Relaxed surfaces of Te2O5 (P21)

Miller indices refer to the conventional cell with roughly a = 5.4 Å, b = 4.7 Å, c = 8.0 Å, beta = 104.8°. A slab's termination, or an adsorbate's site, needn't be the most stable one. Unless it was free, the lattice is the bulk crystal's, which may come from another functional.

A (101) slab (60 O and 24 Te atoms), relaxed in r2SCAN with the first 30 atoms held:
84
Lattice="9.4597 0 0 0 10.701 0 0 0 26.0864" pbc="T T F"
O 4.324 2.068 11.072
O 9.054 2.068 11.072
O 1.959 8.633 11.381
O 6.689 8.633 11.381
O 4.002 10.15 11.74
O 8.732 10.15 11.74
Te 0.508 0.875 12.278
Te 5.238 0.875 12.278
O 1.644 2.379 12.715
O 6.374 2.379 12.715
O 3.061 6.67 12.761
O 7.791 6.67 12.761
O 3.718 4.038 12.974
O 8.448 4.038 12.974
Te 4.701 5.843 13.133
Te 9.431 5.843 13.133
Te 2.336 8.565 13.262
Te 7.066 8.565 13.262
O 1.354 10.37 13.421
O 6.083 10.37 13.421
O 0.696 7.737 13.634
O 5.426 7.737 13.634
O 4.009 1.328 13.68
O 8.738 1.328 13.68
Te 2.873 2.831 14.117
Te 7.602 2.831 14.117
O 1.637 4.258 14.655
O 6.367 4.258 14.655
O 4.324 5.774 15.014
O 9.054 5.774 15.014
O 6.607 4.837 7.042
O 9.222 7.213 7.316
O 2.677 5.475 7.947
O 2.563 6.902 7.919
Te 5.073 7.955 8.315
O 6.504 9.169 8.725
O 3.152 3.013 8.804
O 7.793 2.955 8.75
Te 6.917 4.814 8.794
Te 0.73 7.535 8.768
O 1.712 9.202 8.775
O 3.74 0.258 8.994
O 8.46 0.252 9.009
O 5.587 6.404 9.148
Te 4.776 2.133 9.195
Te 9.411 2.108 9.163
O 0.789 3.911 9.531
O 5.525 3.923 9.749
Te 2.457 4.697 9.763
O 8.099 5.593 9.869
O 8.858 8.299 9.915
O 4.068 8.354 9.863
O 1.288 6.378 10.129
Te 2.873 9.846 10.203
Te 7.643 9.767 10.178
O 6.348 0.502 10.683
O 1.634 0.553 10.69
O 1.947 1.639 15.335
O 6.703 1.628 15.355
O 3.977 3.203 15.709
O 8.709 3.198 15.713
O 7.861 8.076 15.947
O 3.242 7.973 16.016
Te 0.534 4.601 16.208
Te 5.257 4.627 16.218
O 1.682 6.066 16.545
O 6.418 6.116 16.538
Te 4.52 9.561 16.527
Te 9.213 9.623 16.462
O 2.808 10.327 16.864
O 7.557 10.341 16.999
Te 2.155 1.492 17.247
Te 6.85 1.534 17.281
O 1.277 3.404 17.422
O 6.011 3.44 17.429
O 0.493 0.621 17.483
O 5.192 0.679 17.478
Te 7.836 6.978 17.497
O 4.115 5.397 17.587
O 8.84 5.358 17.597
Te 3.023 6.987 17.621
O 9.454 8.317 17.838
O 4.644 8.486 18.044
O 7.162 7.199 19.113
